Relaxed structures from a DFT study of an adatom of Au on free-standing monolayer h-BN

They can include metastable forms and reference structures, such as a clean host or a free molecule. Learned potentials proposed many of the starting structures, and made any amorphous part.

A slab (AuB81N81, charge +2, net moment 1 μB), relaxed in r2SCAN+rVV10:
163
Lattice="22.4948 0 0 -11.2474 19.4811 0 0 0 16" pbc="T T F"
B 10 0.001 6.708
B 12.497 0.001 6.696
B 14.995 0.001 6.71
N 7.5 1.444 6.744
N 9.999 1.443 6.705
N 12.497 1.443 6.693
N 14.996 1.443 6.707
N 17.494 1.444 6.747
B 8.752 2.167 6.717
B 11.249 2.165 6.694
B 13.745 2.165 6.695
B 16.243 2.167 6.719
N 6.251 3.608 6.745
N 8.749 3.608 6.709
N 11.248 3.608 6.69
N 13.747 3.608 6.691
N 16.245 3.608 6.71
N 18.744 3.608 6.747
B 7.502 4.331 6.717
B 9.999 4.329 6.694
B 12.497 4.33 6.687
B 14.996 4.33 6.695
B 17.492 4.331 6.719
N -2.5 5.772 6.729
N 5 5.772 6.728
N 7.499 5.773 6.706
N 9.998 5.772 6.69
N 12.497 5.772 6.685
N 14.996 5.772 6.691
N 17.495 5.773 6.707
B -3.751 6.495 6.71
B -1.251 6.494 6.729
B 1.25 6.495 6.739
B 3.751 6.494 6.728
B 6.25 6.494 6.709
B 8.749 6.495 6.694
B 11.249 6.493 6.686
B 13.746 6.493 6.687
B 16.245 6.495 6.695
N -3.749 7.937 6.7
N -1.25 7.936 6.709
N 1.25 7.935 6.715
N 3.75 7.936 6.71
N 6.249 7.937 6.7
N 8.748 7.936 6.693
N 11.248 7.936 6.69
N 13.747 7.936 6.69
N 16.246 7.936 6.692
B -5 8.657 6.695
B -2.5 8.659 6.7
B 0 8.658 6.705
B 2.499 8.658 6.705
B 4.999 8.659 6.7
B 7.5 8.657 6.696
B 9.997 8.656 6.694
B 12.497 8.657 6.694
B 14.997 8.656 6.693
N -4.999 10.101 6.698
N -2.499 10.101 6.695
N 0 10.101 6.695
N 2.5 10.101 6.695
N 4.999 10.101 6.696
N 7.499 10.101 6.7
N 9.998 10.1 6.705
N 12.497 10.1 6.707
N 14.997 10.1 6.704
B -6.248 10.821 6.707
B -3.748 10.822 6.698
B -1.25 10.822 6.693
B 1.25 10.823 6.692
B 3.75 10.822 6.694
B 6.248 10.822 6.7
B 8.748 10.821 6.709
B 11.248 10.818 6.716
B 13.747 10.818 6.715
N -6.249 12.265 6.725
N -3.749 12.266 6.707
N -1.25 12.266 6.694
N 1.25 12.266 6.69
N 3.75 12.266 6.695
N 6.249 12.266 6.709
N 8.749 12.265 6.727
N 11.248 12.263 6.743
N 13.747 12.263 6.742
B -4.999 12.985 6.725
B -2.499 12.988 6.703
B 0.001 12.987 6.691
B 2.499 12.987 6.692
B 4.999 12.988 6.705
B 7.499 12.985 6.727
B 14.998 12.98 6.75
N -5 14.431 6.747
N -2.5 14.431 6.712
N 0 14.43 6.694
N 2.5 14.43 6.695
N 5 14.431 6.714
N 7.5 14.431 6.75
B -3.748 15.151 6.735
B -1.25 15.152 6.703
B 1.25 15.153 6.693
B 3.75 15.152 6.705
B 6.248 15.151 6.738
N -3.75 16.596 6.747
N -1.25 16.595 6.708
N 1.25 16.595 6.696
N 3.75 16.595 6.71
B -2.498 17.318 6.725
B 0.001 17.316 6.699
B 2.499 17.316 6.7
B 4.997 17.318 6.728
N -2.498 18.76 6.726
N 0.001 18.76 6.699
N 2.499 18.76 6.701
N 4.998 18.76 6.729
B 5.016 0.006 6.842
B 7.505 0.002 6.751
B 17.49 0.002 6.754
B 19.979 0.006 6.844
N 5.002 1.444 6.823
N 19.992 1.445 6.825
B 3.763 2.175 6.843
B 6.257 2.169 6.768
B 18.738 2.169 6.77
B 21.231 2.175 6.844
N -1.252 3.609 6.795
N 1.25 3.605 6.832
N 3.751 3.609 6.793
B -0.003 4.333 6.792
B 2.503 4.333 6.792
B 5.004 4.333 6.753
B 19.99 4.333 6.754
N 0 5.77 6.752
N 2.5 5.77 6.751
B 9.997 12.98 6.751
B 12.497 12.978 6.766
N -7.498 14.428 6.79
N 9.998 14.428 6.792
N 12.497 14.427 6.822
B -6.246 15.147 6.788
B 8.746 15.147 6.79
B 11.245 15.134 6.842
B 13.75 15.135 6.842
N -6.25 16.596 6.828
N 6.25 16.596 6.751
N 8.75 16.596 6.831
B -4.994 17.317 6.788
B 7.493 17.317 6.791
N -4.996 18.761 6.791
N 7.496 18.761 6.794
N -0.004 1.447 6.933
N 2.504 1.447 6.933
B 1.25 2.176 6.904
N -8.746 16.59 6.933
N 11.246 16.59 6.932
B -7.487 17.31 6.901
B 9.987 17.31 6.903
N -7.493 18.76 6.931
N 9.993 18.761 6.933
B 2.549 0.028 7.028
B 22.446 0.028 7.029
B 12.497 17.26 7.028
N -9.997 18.76 7.246
Au -9.994 18.759 9.315

A slab (AuB81N81, charge +1), relaxed in r2SCAN+rVV10:
163
Lattice="22.4948 0 0 -11.2474 19.4811 0 0 0 16" pbc="T T F"
B 7.502 0.002 6.735
B 9.998 0.002 6.727
B 12.494 0.002 6.736
N 7.5 1.444 6.732
N 9.998 1.444 6.725
N 12.497 1.444 6.733
B 6.254 2.168 6.74
B 8.75 2.166 6.726
B 11.246 2.166 6.726
B 13.742 2.168 6.74
N 6.25 3.608 6.734
N 8.749 3.608 6.724
N 11.247 3.608 6.724
N 13.746 3.608 6.735
B 5.005 4.332 6.739
B 7.502 4.331 6.726
B 9.998 4.33 6.721
B 12.495 4.331 6.726
B 14.992 4.332 6.74
N 2.501 5.772 6.747
N 5.001 5.773 6.732
N 7.499 5.772 6.723
N 9.998 5.772 6.721
N 12.497 5.772 6.723
N 14.996 5.773 6.732
N 17.495 5.772 6.747
B -3.751 6.496 6.748
B 1.253 6.496 6.748
B 3.753 6.496 6.735
B 6.251 6.494 6.725
B 8.749 6.493 6.721
B 11.247 6.493 6.721
B 13.745 6.494 6.725
B 16.243 6.496 6.735
N -3.749 7.936 6.737
N -1.249 7.935 6.741
N 1.251 7.936 6.737
N 3.75 7.937 6.73
N 6.25 7.936 6.725
N 8.749 7.936 6.723
N 11.248 7.936 6.723
N 13.747 7.936 6.725
N 16.246 7.937 6.729
B -5 8.659 6.73
B -2.5 8.659 6.735
B 0.001 8.659 6.735
B 2.501 8.659 6.731
B 5.001 8.658 6.727
B 7.5 8.656 6.725
B 9.998 8.655 6.725
B 12.497 8.656 6.725
B 14.996 8.658 6.726
N -4.999 10.101 6.729
N -2.499 10.101 6.73
N 0.001 10.101 6.731
N 2.5 10.101 6.73
N 5 10.101 6.73
N 7.499 10.1 6.732
N 9.998 10.1 6.733
N 12.497 10.1 6.731
N 14.997 10.101 6.729
B -6.248 10.822 6.73
B -3.749 10.823 6.729
B -1.249 10.823 6.729
B 1.25 10.823 6.73
B 3.75 10.822 6.731
B 6.249 10.819 6.735
B 8.748 10.817 6.739
B 11.248 10.817 6.739
B 13.747 10.819 6.734
N -6.249 12.266 6.736
N -3.749 12.266 6.73
N -1.249 12.266 6.729
N 1.251 12.266 6.731
N 3.751 12.266 6.738
N 6.25 12.265 6.748
N 13.747 12.265 6.746
B -7.497 12.984 6.747
B -4.998 12.987 6.735
B -2.499 12.987 6.729
B 0 12.987 6.73
B 2.5 12.986 6.737
B 4.998 12.984 6.749
N -5 14.431 6.741
N -2.499 14.431 6.731
N 0.001 14.431 6.732
N 2.501 14.431 6.743
B -3.748 15.152 6.735
B -1.249 15.152 6.73
B 1.249 15.152 6.737
N -3.749 16.596 6.737
N -1.249 16.596 6.73
N 1.251 16.596 6.738
B -4.995 17.318 6.748
B -2.498 17.317 6.731
B 0 17.317 6.732
N -4.998 18.761 6.747
N -2.499 18.76 6.73
N 0 18.76 6.731
N 2.499 18.761 6.749
B 2.518 0.007 6.832
B 5.007 0.003 6.764
B 14.989 0.003 6.765
B 17.479 0.007 6.835
N 2.503 1.445 6.818
N 5.001 1.444 6.758
N 14.995 1.444 6.76
N 17.494 1.445 6.819
B 1.265 2.177 6.833
B 3.76 2.17 6.776
B 16.237 2.17 6.777
B 18.732 2.177 6.834
N -1.249 3.605 6.826
N 1.252 3.609 6.793
N 3.752 3.609 6.758
N 16.245 3.609 6.759
N 18.744 3.609 6.794
B -2.503 4.335 6.794
B 0.004 4.335 6.794
B 2.507 4.335 6.764
B 17.49 4.335 6.764
N -2.499 5.77 6.765
N 0.001 5.77 6.764
B -1.249 6.496 6.756
N 8.749 12.264 6.758
N 11.248 12.264 6.757
B 7.497 12.979 6.764
B 9.998 12.976 6.775
B 12.499 12.979 6.762
N -7.5 14.431 6.764
N 5.001 14.431 6.767
N 7.499 14.428 6.795
N 9.998 14.427 6.817
N 12.497 14.428 6.792
B -8.744 15.146 6.793
B 6.246 15.146 6.796
B 8.745 15.133 6.833
B 11.251 15.133 6.832
B -6.246 15.151 6.756
B 3.748 15.151 6.759
N -8.75 16.596 6.824
N -6.25 16.596 6.764
N 3.751 16.596 6.767
N 6.251 16.596 6.829
B -7.491 17.317 6.793
B 2.497 17.318 6.75
B 4.992 17.317 6.797
N -7.496 18.761 6.793
N 4.997 18.761 6.796
N 0.004 1.447 6.908
N 19.993 1.447 6.909
B -1.249 2.177 6.884
N 8.747 16.59 6.91
N 11.249 16.59 6.907
B -9.986 17.31 6.883
B 7.488 17.31 6.887
N -9.993 18.761 6.907
N 7.494 18.761 6.91
B 0.05 0.029 6.998
B 19.946 0.029 7
B 9.998 17.259 6.999
N 9.998 18.759 7.212
Au 10.003 18.757 9.279

A slab (AuB81N81, charge +1, net moment 2 μB), relaxed in r2SCAN+rVV10:
163
Lattice="22.4948 0 0 -11.2474 19.4811 0 0 0 16" pbc="T T F"
B 0.019 0.01 6.804
B 2.506 0.001 6.777
B 5.001 0.001 6.778
B 7.501 0 6.78
B 9.998 -0.001 6.782
B 12.496 0 6.782
B 14.995 0.001 6.781
B 17.491 0 6.78
B 19.978 0.01 6.805
N 0.003 1.446 6.779
N 2.502 1.443 6.777
N 5 1.443 6.778
N 7.499 1.443 6.781
N 9.998 1.443 6.782
N 12.497 1.443 6.783
N 14.996 1.443 6.781
N 17.495 1.443 6.781
N 19.994 1.446 6.782
B -1.249 2.167 6.782
B 1.254 2.169 6.778
B 3.753 2.166 6.778
B 6.251 2.164 6.78
B 8.748 2.165 6.782
B 11.248 2.165 6.783
B 13.746 2.164 6.783
B 16.243 2.166 6.782
B 18.742 2.169 6.781
N -1.249 3.607 6.778
N 1.252 3.609 6.777
N 3.751 3.608 6.779
N 6.25 3.607 6.781
N 8.749 3.607 6.783
N 11.248 3.607 6.784
N 13.747 3.607 6.783
N 16.246 3.608 6.782
N 18.745 3.609 6.78
B -2.501 4.331 6.78
B 0.003 4.331 6.778
B 2.502 4.33 6.779
B 5 4.33 6.78
B 7.5 4.33 6.782
B 9.998 4.328 6.784
B 12.496 4.329 6.784
B 14.997 4.33 6.783
B 17.495 4.33 6.781
N -2.499 5.772 6.781
N 0.001 5.772 6.78
N 2.501 5.772 6.78
N 5 5.772 6.781
N 7.499 5.772 6.783
N 9.998 5.772 6.784
N 12.498 5.772 6.784
N 14.997 5.772 6.783
N 17.496 5.772 6.782
B -3.748 6.494 6.782
B -1.249 6.493 6.781
B 1.25 6.494 6.781
B 3.751 6.494 6.781
B 6.25 6.492 6.782
B 8.748 6.494 6.783
B 11.249 6.494 6.784
B 13.747 6.492 6.784
B 16.245 6.494 6.783
N -3.749 7.936 6.783
N -1.249 7.936 6.782
N 1.25 7.936 6.782
N 3.75 7.936 6.782
N 6.249 7.936 6.782
N 8.749 7.936 6.783
N 11.248 7.936 6.784
N 13.747 7.936 6.784
N 16.247 7.936 6.784
B -4.998 8.657 6.783
B -2.5 8.658 6.783
B 0.002 8.658 6.782
B 2.5 8.657 6.782
B 4.999 8.658 6.782
B 7.5 8.658 6.782
B 9.998 8.656 6.783
B 12.497 8.658 6.783
B 14.998 8.658 6.784
N -4.998 10.101 6.783
N -2.499 10.101 6.783
N 0.001 10.101 6.783
N 2.5 10.101 6.782
N 4.999 10.101 6.782
N 7.499 10.1 6.782
N 9.998 10.1 6.782
N 12.498 10.1 6.782
N 14.997 10.101 6.783
B -6.249 10.823 6.783
B -3.748 10.823 6.783
B -1.249 10.821 6.784
B 1.25 10.823 6.783
B 3.751 10.823 6.782
B 6.249 10.82 6.781
B 8.748 10.821 6.781
B 11.249 10.821 6.781
B 13.748 10.82 6.782
N -6.248 12.265 6.781
N -3.749 12.265 6.783
N -1.249 12.265 6.783
N 1.25 12.265 6.783
N 3.75 12.265 6.782
N 6.249 12.265 6.78
N 8.748 12.264 6.779
N 11.248 12.264 6.78
N 13.748 12.265 6.78
B -7.497 12.986 6.78
B -4.998 12.986 6.782
B -2.5 12.987 6.783
B 0.001 12.987 6.783
B 2.5 12.986 6.782
B 4.998 12.986 6.78
B 7.499 12.985 6.779
B 9.998 12.983 6.779
B 12.498 12.985 6.779
N -7.498 14.43 6.778
N -4.998 14.43 6.78
N -2.499 14.43 6.782
N 0.001 14.43 6.783
N 2.5 14.43 6.782
N 5 14.43 6.779
N 7.498 14.428 6.777
N 9.998 14.428 6.778
N 12.498 14.428 6.776
B -8.747 15.149 6.777
B 6.248 15.149 6.778
B 8.746 15.146 6.778
B 11.25 15.146 6.778
B -6.248 15.152 6.779
B -3.747 15.152 6.781
B -1.249 15.151 6.783
B 1.249 15.152 6.782
B 3.75 15.152 6.78
N -8.747 16.594 6.775
N -6.248 16.595 6.777
N -3.748 16.595 6.78
N -1.249 16.595 6.782
N 1.25 16.595 6.782
N 3.75 16.595 6.78
N 6.249 16.594 6.778
N 8.747 16.591 6.78
N 11.25 16.591 6.778
B -9.994 17.314 6.779
B -7.495 17.317 6.776
B -4.997 17.315 6.779
B -2.499 17.317 6.781
B 0.001 17.317 6.782
B 2.499 17.315 6.781
B 4.997 17.317 6.779
B 7.496 17.314 6.781
B 9.998 17.295 6.804
N -9.993 18.759 6.778
N -7.496 18.759 6.775
N -4.997 18.759 6.779
N -2.499 18.759 6.781
N 0 18.759 6.782
N 2.499 18.759 6.781
N 4.998 18.759 6.779
N 7.495 18.759 6.781
N 9.998 18.759 6.824
Au 10.011 18.755 9.225

A slab (AuB81N81, net moment 1 μB), relaxed in r2SCAN+rVV10:
163
Lattice="22.4948 0 0 -11.2474 19.4811 0 0 0 16" pbc="T T F"
B 2.508 0.013 6.823
B 4.996 0.005 6.791
B 7.492 0.004 6.795
B 9.991 0.004 6.796
B 12.49 0.004 6.79
B 14.988 0.004 6.78
B 17.487 0.004 6.769
B 19.983 0.005 6.768
B 22.47 0.014 6.814
N 4.993 1.448 6.791
N 7.492 1.447 6.795
N 9.991 1.447 6.796
N 12.49 1.447 6.791
N 14.989 1.447 6.781
N 17.487 1.447 6.771
N 19.986 1.448 6.769
N -0.01 1.45 6.775
N 2.494 1.45 6.784
B 1.242 2.171 6.782
B 3.745 2.172 6.786
B 6.243 2.169 6.793
B 8.741 2.169 6.796
B 11.24 2.169 6.795
B 13.739 2.169 6.788
B 16.238 2.169 6.778
B 18.736 2.169 6.771
B 21.234 2.172 6.771
N -1.258 3.613 6.77
N 1.242 3.612 6.777
N 3.743 3.613 6.783
N 6.242 3.612 6.792
N 8.741 3.612 6.797
N 11.24 3.612 6.796
N 13.739 3.612 6.79
N 16.238 3.612 6.781
N 18.737 3.612 6.774
B -0.008 4.334 6.776
B 2.492 4.334 6.781
B 4.993 4.334 6.788
B 7.492 4.333 6.795
B 9.991 4.333 6.797
B 12.49 4.333 6.794
B 14.989 4.333 6.787
B 17.488 4.333 6.78
B 19.986 4.334 6.774
N -2.507 5.777 6.779
N -0.008 5.776 6.779
N 2.492 5.776 6.783
N 4.992 5.777 6.789
N 7.491 5.776 6.794
N 9.99 5.776 6.796
N 12.49 5.776 6.795
N 14.989 5.776 6.79
N 17.488 5.776 6.784
B -1.258 6.498 6.782
B 1.242 6.498 6.784
B 3.742 6.498 6.788
B 6.241 6.498 6.792
B 8.741 6.498 6.795
B 11.24 6.497 6.796
B 13.739 6.497 6.793
B 16.238 6.498 6.789
B 18.738 6.498 6.784
N -3.757 7.941 6.789
N -1.257 7.941 6.787
N 1.242 7.941 6.788
N 3.742 7.941 6.789
N 6.241 7.941 6.791
N 8.74 7.941 6.793
N 11.24 7.94 6.795
N 13.739 7.94 6.794
N 16.239 7.941 6.792
B -2.507 8.662 6.79
B -0.008 8.662 6.789
B 2.492 8.662 6.789
B 4.991 8.662 6.79
B 7.491 8.662 6.791
B 9.99 8.662 6.793
B 12.49 8.662 6.794
B 14.989 8.662 6.794
B 17.488 8.662 6.792
N -5.006 10.105 6.795
N -2.507 10.105 6.794
N -0.008 10.105 6.793
N 2.492 10.105 6.791
N 4.991 10.105 6.789
N 7.491 10.105 6.788
N 9.99 10.105 6.789
N 12.49 10.105 6.792
N 14.989 10.105 6.794
B -3.757 10.826 6.795
B -1.257 10.827 6.795
B 1.242 10.827 6.792
B 3.742 10.827 6.789
B 6.241 10.826 6.787
B 8.74 10.826 6.786
B 11.24 10.826 6.789
B 13.739 10.826 6.792
B 16.239 10.826 6.794
N -6.256 12.269 6.794
N -3.757 12.27 6.797
N -1.257 12.27 6.796
N 1.242 12.27 6.793
N 3.742 12.27 6.787
N 6.241 12.27 6.782
N 8.74 12.269 6.781
N 11.24 12.269 6.784
N 13.739 12.269 6.789
B -5.006 12.991 6.796
B -2.507 12.991 6.797
B -0.008 12.991 6.795
B 2.492 12.991 6.79
B 4.991 12.991 6.783
B 7.49 12.991 6.779
B 9.99 12.989 6.779
B 12.49 12.989 6.786
B 14.989 12.989 6.791
N -7.505 14.433 6.788
N -5.006 14.434 6.795
N -2.507 14.434 6.798
N -0.008 14.434 6.795
N 2.492 14.434 6.788
N 4.991 14.434 6.779
N 7.491 14.434 6.773
N 9.989 14.433 6.773
N 12.49 14.433 6.784
B -6.256 15.155 6.792
B -3.756 15.156 6.797
B -1.257 15.156 6.797
B 1.242 15.156 6.791
B 3.741 15.156 6.783
B 6.241 15.156 6.774
B 8.74 15.155 6.772
B 11.239 15.151 6.778
B 13.74 15.151 6.787
N -8.754 16.595 6.788
N -6.256 16.599 6.792
N -3.756 16.599 6.796
N -1.257 16.599 6.796
N 1.242 16.599 6.79
N 3.741 16.599 6.78
N 6.241 16.599 6.77
N 8.74 16.599 6.768
N 11.238 16.596 6.778
B -7.503 17.319 6.794
B -5.005 17.32 6.794
B -2.506 17.32 6.796
B -0.007 17.32 6.794
B 2.492 17.32 6.785
B 4.991 17.32 6.774
B 7.489 17.32 6.767
B 9.988 17.319 6.776
B 12.489 17.301 6.821
N -10.006 18.763 6.847
N -7.502 18.763 6.791
N -5.005 18.764 6.791
N -2.506 18.763 6.796
N -0.007 18.763 6.794
N 2.492 18.763 6.785
N 4.99 18.763 6.773
N 7.489 18.764 6.764
N 9.986 18.763 6.772
Au -10.021 18.763 9.236

A slab (AuB81N81, charge +1), relaxed in HSE06:
163
Lattice="22.4557 0 0 -11.2278 19.4472 0 0 0 16" pbc="T T F"
B 4.998 0.003 6.742
B 7.489 0.002 6.708
B 9.98 0.001 6.699
B 12.472 0.002 6.71
B 14.963 0.003 6.745
N 4.992 1.442 6.736
N 7.486 1.441 6.704
N 9.98 1.441 6.695
N 12.475 1.441 6.706
N 14.969 1.442 6.739
B 6.243 2.164 6.713
B 8.735 2.163 6.695
B 11.226 2.163 6.696
B 13.718 2.164 6.716
N 3.745 3.602 6.736
N 6.239 3.602 6.706
N 8.733 3.602 6.692
N 11.228 3.602 6.693
N 13.722 3.602 6.708
N 16.216 3.602 6.739
B 2.502 4.327 6.743
B 4.995 4.325 6.713
B 7.488 4.323 6.695
B 9.98 4.323 6.689
B 12.473 4.323 6.696
B 14.965 4.325 6.716
B 17.459 4.327 6.745
N -2.495 5.76 6.744
N 0 5.76 6.744
N 2.496 5.762 6.724
N 4.991 5.762 6.704
N 7.486 5.762 6.692
N 9.98 5.762 6.688
N 12.475 5.762 6.693
N 14.969 5.762 6.706
N 17.464 5.762 6.725
B -3.745 6.485 6.726
B -1.247 6.485 6.735
B 1.25 6.485 6.725
B 3.746 6.484 6.709
B 6.24 6.483 6.696
B 8.734 6.482 6.689
B 11.227 6.482 6.69
B 13.721 6.483 6.697
B 16.215 6.484 6.71
N -3.743 7.922 6.712
N -1.247 7.921 6.717
N 1.248 7.922 6.712
N 3.743 7.923 6.703
N 6.238 7.923 6.696
N 8.733 7.922 6.692
N 11.228 7.922 6.693
N 13.722 7.923 6.696
N 16.217 7.923 6.703
B -4.991 8.644 6.705
B -2.496 8.644 6.711
B 0.001 8.644 6.71
B 2.496 8.644 6.705
B 4.991 8.642 6.699
B 7.486 8.641 6.696
B 9.98 8.64 6.696
B 12.475 8.641 6.696
B 14.969 8.642 6.699
N -4.991 10.083 6.703
N -2.495 10.083 6.704
N 0 10.083 6.704
N 2.496 10.083 6.703
N 4.991 10.083 6.703
N 7.486 10.083 6.705
N 9.98 10.082 6.707
N 12.475 10.083 6.705
N 14.97 10.083 6.703
B -6.238 10.803 6.704
B -3.743 10.804 6.703
B -1.247 10.804 6.703
B 1.248 10.804 6.703
B 3.743 10.803 6.705
B 6.238 10.8 6.71
B 8.733 10.798 6.715
B 11.228 10.798 6.714
B 13.723 10.8 6.709
N -6.239 12.245 6.711
N -3.743 12.245 6.703
N -1.247 12.244 6.701
N 1.248 12.245 6.704
N 3.744 12.245 6.713
N 6.238 12.243 6.725
N 8.733 12.242 6.738
N 11.228 12.242 6.737
N 13.722 12.243 6.724
B -7.484 12.962 6.724
B -4.99 12.964 6.709
B -2.495 12.965 6.702
B 0 12.965 6.703
B 2.495 12.964 6.711
B 4.989 12.962 6.726
B 7.484 12.956 6.744
B 12.477 12.956 6.743
N -7.487 14.406 6.742
N -4.991 14.406 6.716
N -2.495 14.406 6.703
N 0.001 14.406 6.704
N 2.497 14.406 6.718
N 4.992 14.406 6.745
B -6.236 15.124 6.733
B -3.742 15.126 6.709
B -1.247 15.126 6.702
B 1.247 15.126 6.711
B 3.741 15.124 6.736
N -6.239 16.567 6.742
N -3.743 16.567 6.711
N -1.247 16.567 6.702
N 1.248 16.567 6.713
N 3.744 16.567 6.745
B -4.987 17.287 6.724
B -2.494 17.287 6.704
B -0.001 17.287 6.705
B 2.492 17.287 6.727
N -4.989 18.728 6.723
N -2.495 18.728 6.702
N 0 18.728 6.703
N 2.495 18.728 6.726
B 2.512 0.006 6.82
B 17.449 0.006 6.823
N 2.498 1.442 6.804
N 17.463 1.442 6.806
B 1.262 2.172 6.82
B 3.752 2.166 6.755
B 16.208 2.166 6.758
B 18.699 2.172 6.822
N -1.247 3.599 6.81
N 1.25 3.602 6.777
N 18.711 3.602 6.779
B -2.499 4.327 6.777
B 0.004 4.327 6.776
B 9.98 12.954 6.757
N 7.486 14.403 6.778
N 9.98 14.402 6.805
N 12.475 14.403 6.777
B -8.73 15.12 6.775
B 6.235 15.12 6.777
B 8.73 15.108 6.822
B 11.231 15.108 6.821
N -8.735 16.567 6.808
N 6.24 16.567 6.811
B -7.479 17.287 6.774
B 4.984 17.287 6.778
N -7.484 18.728 6.776
N 4.989 18.728 6.779
N 0.003 1.443 6.903
N 19.958 1.443 6.904
B -1.247 2.173 6.874
N 8.732 16.562 6.904
N 11.229 16.562 6.903
B -9.969 17.28 6.873
B 7.474 17.28 6.875
N -9.976 18.728 6.903
N 7.481 18.728 6.905
B 0.047 0.027 6.996
B 19.914 0.027 6.997
B 9.98 17.232 6.997
N 9.981 18.727 7.223
Au 9.984 18.725 9.312

A slab (AuB81N81, charge -1), relaxed in r2SCAN+rVV10:
163
Lattice="22.4948 0 0 -11.2474 19.4811 0 0 0 16" pbc="T T F"
N -1.249 7.939 6.649
B -2.498 8.658 6.648
B 0 8.658 6.646
N -4.998 10.102 6.647
N -2.499 10.102 6.64
N 0 10.103 6.638
N 2.499 10.102 6.643
B -3.748 10.823 6.641
B -1.249 10.823 6.637
B 1.25 10.823 6.639
B 3.749 10.823 6.645
N -6.247 12.266 6.646
N -3.748 12.266 6.636
N -1.249 12.266 6.633
N 1.25 12.266 6.634
N 3.748 12.266 6.64
B -4.999 12.989 6.641
B -2.499 12.988 6.634
B 0 12.987 6.633
B 2.5 12.988 6.637
B 4.999 12.989 6.645
N -4.997 14.429 6.64
N -2.498 14.43 6.633
N 0 14.43 6.633
N 2.499 14.43 6.636
N 4.997 14.429 6.643
B -3.749 15.152 6.638
B -1.25 15.152 6.635
B 1.25 15.152 6.636
B 3.75 15.152 6.641
N -3.747 16.594 6.642
N -1.249 16.594 6.639
N 1.249 16.594 6.64
N 3.747 16.594 6.644
B -2.5 17.316 6.645
B 0 17.316 6.643
B 2.501 17.316 6.646
B 7.495 -0.002 6.664
B 9.997 -0.001 6.657
B 12.498 -0.001 6.657
B 15 -0.002 6.664
N 4.999 1.442 6.698
N 7.498 1.442 6.673
N 9.998 1.442 6.665
N 12.497 1.442 6.664
N 14.997 1.442 6.672
N 17.496 1.442 6.696
B 3.738 2.158 6.722
B 6.242 2.161 6.687
B 8.745 2.163 6.672
B 11.248 2.163 6.668
B 13.75 2.163 6.671
B 16.253 2.161 6.685
B 18.757 2.158 6.72
N -1.25 3.612 6.691
N 1.25 3.612 6.693
N 3.748 3.608 6.7
N 6.248 3.607 6.687
N 8.748 3.607 6.676
N 11.248 3.607 6.673
N 13.748 3.607 6.675
N 16.247 3.607 6.684
N 18.747 3.608 6.697
B -2.494 4.325 6.687
B 0 4.325 6.686
B 2.494 4.325 6.689
B 4.993 4.325 6.689
B 7.495 4.327 6.681
B 9.997 4.328 6.676
B 12.499 4.328 6.675
B 15.001 4.327 6.678
B 17.502 4.325 6.685
N -2.499 5.774 6.667
N 0 5.776 6.665
N 2.499 5.774 6.67
N 4.998 5.772 6.676
N 7.498 5.772 6.677
N 9.998 5.772 6.676
N 12.498 5.772 6.674
N 14.997 5.772 6.673
N 17.497 5.772 6.672
B -3.746 6.492 6.665
B -1.248 6.492 6.661
B 1.249 6.492 6.662
B 3.746 6.492 6.669
B 6.246 6.492 6.673
B 8.747 6.493 6.675
B 11.248 6.494 6.675
B 13.749 6.493 6.672
B 16.25 6.492 6.669
N -3.748 7.938 6.654
N 1.25 7.939 6.65
N 3.749 7.938 6.658
N 6.248 7.937 6.665
N 8.748 7.937 6.671
N 11.248 7.937 6.672
N 13.747 7.937 6.668
N 16.247 7.937 6.661
B -4.997 8.658 6.654
B 2.499 8.658 6.651
B 4.998 8.658 6.659
B 7.497 8.659 6.666
B 9.998 8.66 6.671
B 12.498 8.66 6.669
B 14.998 8.659 6.662
N 4.998 10.102 6.651
N 7.498 10.102 6.661
N 9.998 10.102 6.669
N 12.498 10.102 6.667
N 14.997 10.102 6.657
B -6.248 10.824 6.65
B 6.248 10.824 6.655
B 8.748 10.826 6.665
B 11.248 10.827 6.671
B 13.747 10.826 6.662
N 6.248 12.266 6.651
N 8.748 12.266 6.665
N 11.248 12.267 6.675
N 13.748 12.266 6.662
B -7.498 12.991 6.655
B 7.499 12.991 6.659
B 9.998 12.995 6.676
B 12.497 12.995 6.675
N -7.496 14.43 6.656
N 7.496 14.43 6.659
N 9.997 14.431 6.688
N 12.498 14.431 6.686
B -8.749 15.159 6.676
B -6.249 15.154 6.65
B 6.25 15.154 6.653
B 8.749 15.159 6.678
B 11.248 15.165 6.711
N -8.744 16.593 6.682
N -6.245 16.593 6.655
N 6.246 16.593 6.657
N 8.745 16.593 6.683
N 11.248 16.595 6.747
B -9.997 17.33 6.744
B -7.502 17.319 6.677
B -5.001 17.316 6.654
B 5.001 17.316 6.655
B 7.502 17.319 6.678
B 9.998 17.33 6.744
N -7.494 18.758 6.686
N -4.997 18.758 6.663
N -2.498 18.759 6.653
N 0 18.759 6.651
N 2.499 18.759 6.654
N 4.997 18.758 6.663
N 7.495 18.758 6.686
B -8.76 19.474 6.748
B -6.255 19.478 6.684
B 6.255 19.478 6.683
B 8.76 19.474 6.748
N 2.499 1.443 6.756
N 19.996 1.443 6.754
N 0 1.456 6.786
B -1.237 2.158 6.751
B 1.238 2.158 6.752
N -9.986 18.753 6.783
N 9.987 18.753 6.782
B 0 -0.001 7.109
Au 11.247 19.477 9.367
